Relaxed surfaces of SrS10Y11Zn2 (C2/m)

Miller indices refer to the conventional cell with roughly a = 6.9 Å, b = 11.9 Å, c = 39.0 Å, beta = 90.0°. A slab's termination, or an adsorbate's site, needn't be the most stable one. Unless it was free, the lattice is the bulk crystal's, which may come from another functional.

A (001) slab (60 S, 6 Sr, 66 Y and 12 Zn atoms), relaxed in r2SCAN:
144
Lattice="6.8793 0 0 0 11.9458 0 0 0 54.3943" pbc="T T F"
Sr 3.488 1.99 7.737
Sr 6.869 4.096 7.799
Sr 6.866 11.803 7.826
S 4.574 0.034 9.549
S 1.171 2.005 9.535
S 4.607 3.94 9.552
S 1.128 5.914 9.6
S 4.632 7.991 9.65
S 1.161 9.983 9.611
Y 2.338 7.941 10.976
Y 2.309 3.999 11.148
Y 5.708 6.026 11.082
Y 5.742 9.941 11.104
Y 5.749 1.986 11.188
Y 2.3 11.923 11.16
S 0.027 7.963 12.749
Zn 6.873 0.002 12.776
S 3.446 1.985 12.77
S 0.011 3.996 12.764
Zn 3.431 5.977 12.772
S 3.438 9.939 12.758
Y 4.585 4.009 14.346
Y 1.145 1.971 14.361
Y 1.167 5.98 14.352
Y 4.585 7.955 14.36
Y 1.144 9.963 14.364
Y 4.606 11.938 14.361
S 5.733 2.03 15.974
S 2.295 3.948 15.973
S 5.75 5.975 15.971
S 2.301 7.995 15.97
S 5.739 9.921 15.973
S 2.305 11.944 15.973
Y 6.872 0 17.581
Y 3.453 1.982 17.587
Y 0.016 3.992 17.587
Y 3.436 5.974 17.577
Y 0.016 7.954 17.582
Y 3.452 9.964 17.583
Zn 4.591 0 19.177
S 1.152 1.982 19.18
S 4.591 3.993 19.179
Zn 1.154 5.973 19.178
S 4.592 7.955 19.18
S 1.151 9.964 19.181
Y 2.308 0.001 20.78
Y 5.732 1.981 20.771
Y 2.293 3.992 20.772
Y 5.751 5.973 20.78
Y 2.292 7.955 20.773
Y 5.732 9.965 20.773
S -0.001 0.001 22.389
S 3.441 2.018 22.381
S 0.002 3.955 22.381
S 3.44 5.973 22.388
S 0.002 7.991 22.381
S 3.441 9.928 22.381
Y 4.574 0 23.995
Y 1.15 1.99 23.997
Y 4.589 3.983 23.996
Y 1.135 5.973 23.994
Y 4.59 7.963 23.997
Y 1.15 9.956 23.997
Zn 2.307 0 25.636
S 5.712 1.983 25.555
S 2.272 3.991 25.556
Zn 5.747 5.973 25.636
S 2.272 7.955 25.556
S 5.712 9.964 25.556
Y 6.84 0 27.197
Y 3.4 2.088 27.197
Y 6.84 3.885 27.197
Y 3.401 5.973 27.197
Y 6.841 8.061 27.197
Y 3.401 9.858 27.197
Zn 4.494 0 28.758
S 1.089 1.982 28.839
S 4.528 3.992 28.838
Zn 1.054 5.973 28.758
S 4.529 7.956 28.839
S 1.089 9.964 28.839
Y 2.226 0 30.4
Y 5.651 1.991 30.397
Y 2.211 3.983 30.397
Y 5.667 5.973 30.399
Y 2.211 7.963 30.397
Y 5.651 9.956 30.398
S 6.8 0 32.007
S 3.359 2.018 32.013
S 6.799 3.956 32.013
S 3.362 5.974 32.005
S 6.799 7.991 32.013
S 3.359 9.928 32.013
Y 4.49 0 33.614
Y 1.069 1.982 33.621
Y 4.509 3.992 33.621
Y 1.053 5.974 33.614
Y 4.508 7.954 33.623
Y 1.068 9.965 33.622
Zn 2.207 0.001 35.217
S 5.649 1.982 35.214
S 2.21 3.991 35.214
Zn 5.649 5.973 35.217
S 2.21 7.955 35.215
S 5.649 9.965 35.215
Y 6.804 0.001 36.817
Y 3.345 1.981 36.812
Y 6.788 3.991 36.811
Y 3.369 5.973 36.814
Y 6.787 7.955 36.807
Y 3.346 9.965 36.807
S 4.49 0.002 38.423
S 1.06 2.022 38.425
S 4.501 3.948 38.421
S 1.056 5.971 38.422
S 4.507 8.003 38.421
S 1.066 9.921 38.422
Y 2.194 0.007 40.042
Y 5.656 1.982 40.034
Y 2.217 3.991 40.03
Y 5.635 5.965 40.033
Y 2.216 7.944 40.033
Y 5.655 9.982 40.049
Zn 6.809 0.004 41.622
S 3.334 1.99 41.645
S 6.803 3.966 41.636
Zn 3.368 5.975 41.618
S 6.794 7.958 41.624
S 3.35 9.969 41.63
Y 1.061 5.95 43.234
Y 4.492 7.959 43.206
Y 1.053 9.972 43.246
Y 4.533 0.053 43.312
Y 4.499 3.968 43.29
Y 1.023 1.968 43.418
S 5.608 2.018 44.745
S 2.2 4.01 44.783
S 5.666 6.007 44.845
S 5.633 9.913 44.842
S 2.234 11.887 44.795
S 2.191 7.978 44.859
Sr 3.375 5.83 46.568
Sr 3.371 10.068 46.595
Sr 6.753 7.963 46.657

A (001) slab with S10Y11Zn2 beyond the crystal's formula (60 S, 5 Sr, 66 Y and 12 Zn atoms), relaxed in r2SCAN:
143
Lattice="6.8793 0 0 3.4396 5.9729 0 0 0 93.3886" pbc="T T F"
Sr 0.018 0 8.019
S 4.604 0 9.581
S 1.158 1.985 9.589
S 4.598 3.988 9.589
Y 2.318 0 11.115
Y 5.741 1.999 11.113
Y 2.301 3.974 11.113
Zn 0.001 0 12.781
S 3.453 1.987 12.755
S 6.892 3.985 12.755
Y 4.614 0 14.361
Y 1.147 1.974 14.358
Y 4.587 3.999 14.358
S 2.313 0 15.97
S 5.74 2.027 15.972
S 2.301 3.945 15.972
Y 0 0 17.576
Y 3.459 1.98 17.582
Y 6.899 3.993 17.582
Zn 4.598 0 19.176
S 1.156 1.981 19.178
S 4.596 3.992 19.178
Y 2.316 0 20.779
Y 5.736 1.98 20.771
Y 9.176 3.993 20.771
S 0.006 0 22.385
S 3.447 2.018 22.379
S 6.886 3.955 22.379
Y 4.581 0 23.992
Y 1.156 1.99 23.994
Y 4.595 3.983 23.994
Zn 2.313 0 25.633
S 5.718 1.982 25.554
S 9.158 3.991 25.554
Y 6.847 0 27.194
Y 3.408 2.087 27.194
Y 6.847 3.886 27.194
Zn 4.502 0 28.758
S 7.976 1.982 28.836
S 4.536 3.991 28.836
Y 2.235 0 30.397
Y 5.659 1.99 30.395
Y 9.098 3.983 30.395
S 6.809 0 32.004
S 3.368 2.018 32.011
S 6.807 3.955 32.011
Y 4.499 0 33.614
Y 7.957 1.981 33.62
Y 4.518 3.992 33.62
Zn 2.219 0 35.216
S 5.657 1.982 35.214
S 9.097 3.99 35.214
Y 6.818 0 36.814
Y 3.356 1.979 36.806
Y 6.796 3.994 36.806
S 4.512 0 38.421
S 7.951 2.021 38.42
S 4.511 3.952 38.42
Y 2.213 0 40.034
Y 5.663 1.985 40.037
Y 9.102 3.988 40.037
Zn 6.814 0 41.633
S 3.363 1.986 41.632
S 6.803 3.987 41.632
Y 4.527 0 43.213
Y 7.941 1.977 43.212
Y 4.502 3.996 43.212
S 5.649 2.004 44.85
S 9.088 3.969 44.85
S 2.233 0 44.851
Sr 6.801 0 46.694
Sr 3.361 1.99 46.694
Sr 6.801 3.982 46.694
S 4.49 0 48.537
S 7.953 2.004 48.539
S 4.513 3.969 48.539
Y 2.196 0 50.176
Y 5.66 1.977 50.176
Y 9.1 3.996 50.176
Zn 6.788 0 51.755
S 3.359 1.986 51.757
S 6.799 3.987 51.757
Y 4.51 0 53.355
Y 7.939 1.985 53.351
Y 4.5 3.988 53.351
S 2.21 0 54.967
S 5.651 2.021 54.969
S 9.091 3.952 54.969
Y 6.784 0 56.575
Y 3.366 1.979 56.582
Y 6.806 3.994 56.582
Zn 4.504 0 58.173
S 7.944 1.982 58.174
S 4.505 3.99 58.174
Y 2.223 0 59.775
Y 5.644 1.981 59.769
Y 9.084 3.992 59.769
S 6.792 0 61.384
S 3.355 2.018 61.377
S 6.794 3.955 61.377
Y 4.488 0 62.991
Y 7.943 1.99 62.994
Y 4.504 3.983 62.994
Zn 2.22 0 64.631
S 5.626 1.982 64.552
S 9.066 3.991 64.552
Y 6.754 0 66.194
Y 3.315 2.087 66.195
Y 6.754 3.886 66.195
Zn 4.41 0 67.756
S 7.883 1.982 67.835
S 4.444 3.991 67.835
Y 2.142 0 69.397
Y 5.567 1.99 69.395
Y 9.007 3.983 69.395
S 6.716 0 71.003
S 3.276 2.018 71.01
S 6.715 3.955 71.01
Y 4.407 0 72.61
Y 7.865 1.98 72.618
Y 4.426 3.993 72.618
Zn 2.125 0 74.213
S 5.566 1.981 74.211
S 9.006 3.992 74.211
Y 6.723 0 75.812
Y 3.263 1.98 75.806
Y 6.703 3.993 75.806
S 4.409 0 77.419
S 7.861 2.027 77.417
S 4.422 3.945 77.417
Y 2.109 0 79.027
Y 5.575 1.974 79.031
Y 9.015 3.999 79.031
Zn 6.722 0 80.608
S 3.27 1.987 80.633
S 6.71 3.985 80.633
Y 4.405 0 82.274
Y 7.861 1.999 82.276
Y 4.422 3.974 82.276
S 2.118 0 83.808
S 5.565 1.985 83.799
S 9.004 3.988 83.799
Sr 6.705 0 85.37

A (001) slab with S10SrY8 beyond the crystal's formula (60 S, 6 Sr, 63 Y and 10 Zn atoms), relaxed in r2SCAN:
139
Lattice="6.8793 0 0 3.4396 5.9729 0 0 0 90.106" pbc="T T F"
S 7.966 1.979 7.802
S 4.526 3.994 7.802
Y 2.168 0 9.175
Y 5.693 2.044 9.163
Y 9.132 3.929 9.163
S 6.822 0 10.818
S 3.372 2.031 10.827
S 6.811 3.942 10.827
Y 4.512 0 12.461
Y 7.964 1.984 12.47
Y 4.525 3.989 12.47
Zn 2.229 0 14.044
S 5.66 1.979 14.053
S 9.099 3.994 14.053
Y 6.822 0 15.646
Y 3.363 1.985 15.639
Y 6.803 3.988 15.639
S 4.515 0 17.258
S 7.954 2.02 17.259
S 4.514 3.953 17.259
Y 2.213 0 18.871
Y 5.665 1.983 18.876
Y 9.105 3.99 18.876
Zn 6.818 0 20.475
S 3.366 1.986 20.472
S 6.805 3.987 20.472
Y 4.53 0 22.054
Y 7.944 1.978 22.054
Y 4.504 3.995 22.054
S 2.236 0 23.694
S 5.652 2.004 23.693
S 9.091 3.969 23.693
Sr 6.805 0 25.538
Sr 3.365 1.99 25.538
Sr 6.805 3.983 25.538
S 4.495 0 27.382
S 7.958 2.004 27.384
S 4.518 3.969 27.384
Y 2.201 0 29.021
Y 5.665 1.977 29.022
Y 9.105 3.995 29.022
Zn 6.793 0 30.602
S 3.364 1.986 30.604
S 6.804 3.987 30.604
Y 4.515 0 32.204
Y 7.945 1.985 32.201
Y 4.505 3.988 32.201
S 2.215 0 33.817
S 5.656 2.021 33.819
S 9.096 3.952 33.819
Y 6.789 0 35.427
Y 3.372 1.979 35.433
Y 6.812 3.994 35.433
Zn 4.509 0 37.026
S 7.95 1.983 37.027
S 4.51 3.99 37.027
Y 2.229 0 38.628
Y 5.65 1.98 38.623
Y 9.089 3.993 38.623
S 6.798 0 40.239
S 3.361 2.018 40.232
S 6.8 3.955 40.232
Y 4.494 0 41.848
Y 7.949 1.99 41.85
Y 4.509 3.983 41.85
S 5.633 1.982 43.41
S 9.072 3.991 43.41
Zn 2.226 0 43.488
Y 6.762 0 45.053
Y 3.322 2.086 45.053
Y 6.762 3.887 45.053
Zn 4.418 0 46.618
S 7.891 1.982 46.696
S 4.451 3.991 46.696
Y 2.15 0 48.258
Y 5.574 1.99 48.257
Y 9.014 3.983 48.257
S 6.725 0 49.867
S 3.284 2.018 49.874
S 6.723 3.955 49.874
Y 4.415 0 51.478
Y 7.874 1.98 51.483
Y 4.434 3.993 51.483
Zn 2.135 0 53.08
S 5.573 1.983 53.079
S 9.013 3.99 53.079
Y 6.734 0 54.679
Y 3.272 1.979 54.673
Y 6.712 3.994 54.673
S 4.429 0 56.289
S 7.867 2.021 56.287
S 4.427 3.952 56.287
Y 2.129 0 57.902
Y 5.579 1.985 57.906
Y 9.018 3.988 57.906
Zn 6.73 0 59.504
S 3.28 1.986 59.502
S 6.719 3.987 59.502
Y 4.443 0 61.085
Y 7.858 1.977 61.084
Y 4.419 3.995 61.084
S 2.149 0 62.724
S 5.566 2.004 62.722
S 9.005 3.969 62.722
Sr 6.718 0 64.568
Sr 3.279 1.99 64.568
Sr 6.719 3.983 64.568
S 4.408 0 66.412
S 7.871 2.004 66.414
S 4.432 3.969 66.414
Y 2.114 0 68.052
Y 5.58 1.978 68.052
Y 9.019 3.995 68.052
Zn 6.706 0 69.631
S 3.278 1.986 69.634
S 6.718 3.987 69.634
Y 4.431 0 71.235
Y 7.858 1.983 71.23
Y 4.419 3.99 71.23
S 2.129 0 72.848
S 5.569 2.02 72.847
S 9.009 3.953 72.847
Y 6.701 0 74.46
Y 3.281 1.985 74.467
Y 6.721 3.988 74.467
Zn 4.415 0 76.062
S 7.864 1.979 76.053
S 4.424 3.994 76.053
Y 2.132 0 77.645
Y 5.559 1.984 77.636
Y 8.999 3.989 77.636
S 6.701 0 79.288
S 3.272 2.031 79.279
S 6.712 3.942 79.279
Y 4.476 0 80.932
Y 7.831 2.044 80.943
Y 4.391 3.929 80.943
S 5.557 1.979 82.304
S 8.997 3.994 82.304

A (001) slab with S10Sr2Y7 beyond the crystal's formula (50 S, 6 Sr, 51 Y and 8 Zn atoms), relaxed in r2SCAN:
115
Lattice="6.8793 0 0 3.4396 5.9729 0 0 0 77.3494" pbc="T T F"
S 5.682 1.978 7.858
S 9.122 3.995 7.858
Y 6.757 0 9.243
Y 3.411 2.05 9.22
Y 6.85 3.923 9.22
S 4.53 0 10.874
S 7.965 2.028 10.879
S 4.526 3.945 10.879
Y 2.225 0 12.514
Y 5.675 1.989 12.521
Y 9.115 3.984 12.521
Zn 6.83 0 14.102
S 3.369 1.983 14.108
S 6.809 3.989 14.108
Y 4.534 0 15.679
Y 7.949 1.98 15.684
Y 4.509 3.992 15.684
S 2.241 0 17.327
S 5.655 2.003 17.323
S 9.095 3.97 17.323
Sr 6.808 0 19.166
Sr 3.367 1.99 19.168
Sr 6.807 3.983 19.168
S 4.498 0 21.012
S 7.96 2.004 21.014
S 4.52 3.969 21.014
Y 2.203 0 22.65
Y 5.667 1.977 22.651
Y 9.107 3.996 22.651
Zn 6.795 0 24.231
S 3.366 1.986 24.232
S 6.806 3.987 24.232
Y 4.517 0 25.831
Y 7.946 1.984 25.827
Y 4.506 3.989 25.827
S 2.217 0 27.444
S 5.658 2.021 27.445
S 9.097 3.952 27.445
Y 6.79 0 29.053
Y 3.373 1.979 29.059
Y 6.813 3.994 29.059
Zn 4.51 0 30.65
S 7.951 1.983 30.652
S 4.511 3.99 30.652
Y 5.651 1.98 32.247
Y 9.09 3.993 32.247
Y 2.23 0 32.253
S 6.799 0 33.863
S 3.361 2.018 33.856
S 6.801 3.955 33.856
Y 4.494 0 35.471
Y 7.95 1.989 35.473
Y 4.51 3.983 35.473
S 5.633 1.982 37.033
S 9.073 3.991 37.033
Zn 2.226 0 37.11
Y 6.762 0 38.675
Y 3.322 2.086 38.675
Y 6.762 3.887 38.675
Zn 4.418 0 40.239
S 7.89 1.982 40.317
S 4.451 3.991 40.317
Y 2.15 0 41.878
Y 5.573 1.989 41.876
Y 9.013 3.983 41.876
S 6.724 0 43.486
S 3.283 2.018 43.493
S 6.722 3.955 43.493
Y 4.414 0 45.097
Y 7.872 1.98 45.102
Y 4.433 3.993 45.102
Zn 2.134 0 46.699
S 5.572 1.983 46.697
S 9.012 3.99 46.697
Y 6.733 0 48.297
Y 3.271 1.979 48.29
Y 6.71 3.994 48.29
S 4.427 0 49.906
S 7.865 2.021 49.904
S 4.426 3.952 49.904
Y 2.127 0 51.519
Y 5.577 1.984 51.522
Y 9.017 3.989 51.522
Zn 6.728 0 53.119
S 3.278 1.986 53.117
S 6.718 3.987 53.117
Y 4.441 0 54.699
Y 7.856 1.977 54.698
Y 4.416 3.996 54.698
S 2.147 0 56.337
S 5.563 2.004 56.336
S 9.003 3.969 56.336
Sr 6.715 0 58.183
Sr 3.277 1.99 58.182
Sr 6.716 3.983 58.182
S 4.403 0 60.022
S 7.868 2.003 60.026
S 4.428 3.97 60.026
Y 2.11 0 61.67
Y 5.575 1.98 61.666
Y 9.014 3.992 61.666
Zn 6.694 0 63.248
S 3.275 1.983 63.242
S 6.714 3.989 63.242
Y 4.419 0 64.835
Y 7.848 1.989 64.829
Y 4.408 3.984 64.829
S 2.114 0 66.475
S 5.558 2.028 66.47
S 8.997 3.945 66.47
Y 6.766 0 68.107
Y 3.233 2.05 68.13
Y 6.673 3.923 68.13
S 7.841 1.978 69.491
S 4.401 3.995 69.491
